CdGeTeO6 (P312)

This crystal was built from CaGeTeO6 (P312; itself a constructed crystal) by replacing Ca by Cd.

How was it computed?
Structure relaxed by HSE06 in the program VASP. Also run on that structure: G0W0@HSE06 (VASP). Relaxed separately: r2SCAN (VASP).

Computing times, on virtual CPUs of a shared Intel Xeon server
Method | k-points | One run
HSE06 (VASP) | 3×3×3 | not given
r2SCAN (VASP) | 6×6×5 | not given
SCAN (GPAW) | 6×6×5 | 6.9 min on 2 CPUs
TASK (VASP) | 6×6×5 | not given
HSE12s (VASP) | 4×4×3 | not given
G0W0@HSE06 (VASP) | 3×3×3 | not given
evGW0@r2SCAN (VASP) | 3×3×3 | not given
G0W0+BSE (VASP) | 6×6×5 | not given
One run is the wall time to compute the 9-atom cell from scratch, at fixed geometry with those k-points, plus any analysis of its bands, orbitals and charges, which differs between methods. Semilocal runs correct the energies, forces and stresses of HSE06 (VASP) for a coarse k-mesh, and a single run's time leaves them out. The time of a method with +BSE in its name includes its semilocal bands and screening, but not the run whose gap it borrows.

The G0W0@HSE06 k-mesh misses a band edge, which was reached by a step of 0.11 eV along the r2SCAN bands. Spin-orbit coupling is left out of the properties listed below, though the crystal holds Te. The HSE06 k-mesh is coarse, which can put its gap about 0.1 eV off.

What does the calculation predict?
Property | HSE06 | G0W0@HSE06 | r2SCAN
Band gap (eV) | 3.86 | 4.87 | 2.66
Formation energy (eV/atom) | −1.363 | n/a | −1.494
Volume per atom (Å³) | 12.02 | n/a | 12.00
Bulk modulus (GPa) | 136 | n/a | 139
Harmonic-mean electron mass (m_e) | n/a | n/a | 0.283
Harmonic-mean hole mass (m_e) | n/a | n/a | 1.19

In HSE06 the gap is indirect; the conduction edge is mainly O s, Te s and Cd s. The self-consistent evGW0@r2SCAN in the program VASP gives a band gap of 4.59 eV. Excitons were added by the Bethe-Salpeter equation (G0W0+BSE, in VASP), on r2SCAN bands moved rigidly to the gap of G0W0@HSE06. The equation's k-mesh and limited bands can put its refractive index 5% off, or 10% near the absorption edge. Too narrow a borrowed gap puts the excitons too low by as much, and an index too high. In G0W0+BSE, the mean refractive index at 589 nm is 1.91.

What is known of its stability?
At 0 K, PBEsol in the program VASP finds no imaginary vibration at the zone centre.

Where are the atoms?
The crystal is trigonal (P312). Its primitive cell in POSCAR format:
CdGeTeO6
1.0
5.0388 0 0
-2.5194 4.3638 0
0 0 4.9193
O Cd Ge Te
6 1 1 1
Direct
0.0031 0.3728 0.713
0.6272 0.6302 0.713
0.3698 0.9969 0.713
0.6272 0.9969 0.287
0.3698 0.3728 0.287
0.0031 0.6302 0.287
0 0 0
0.3333 0.6667 0.5
0.6667 0.3333 0.5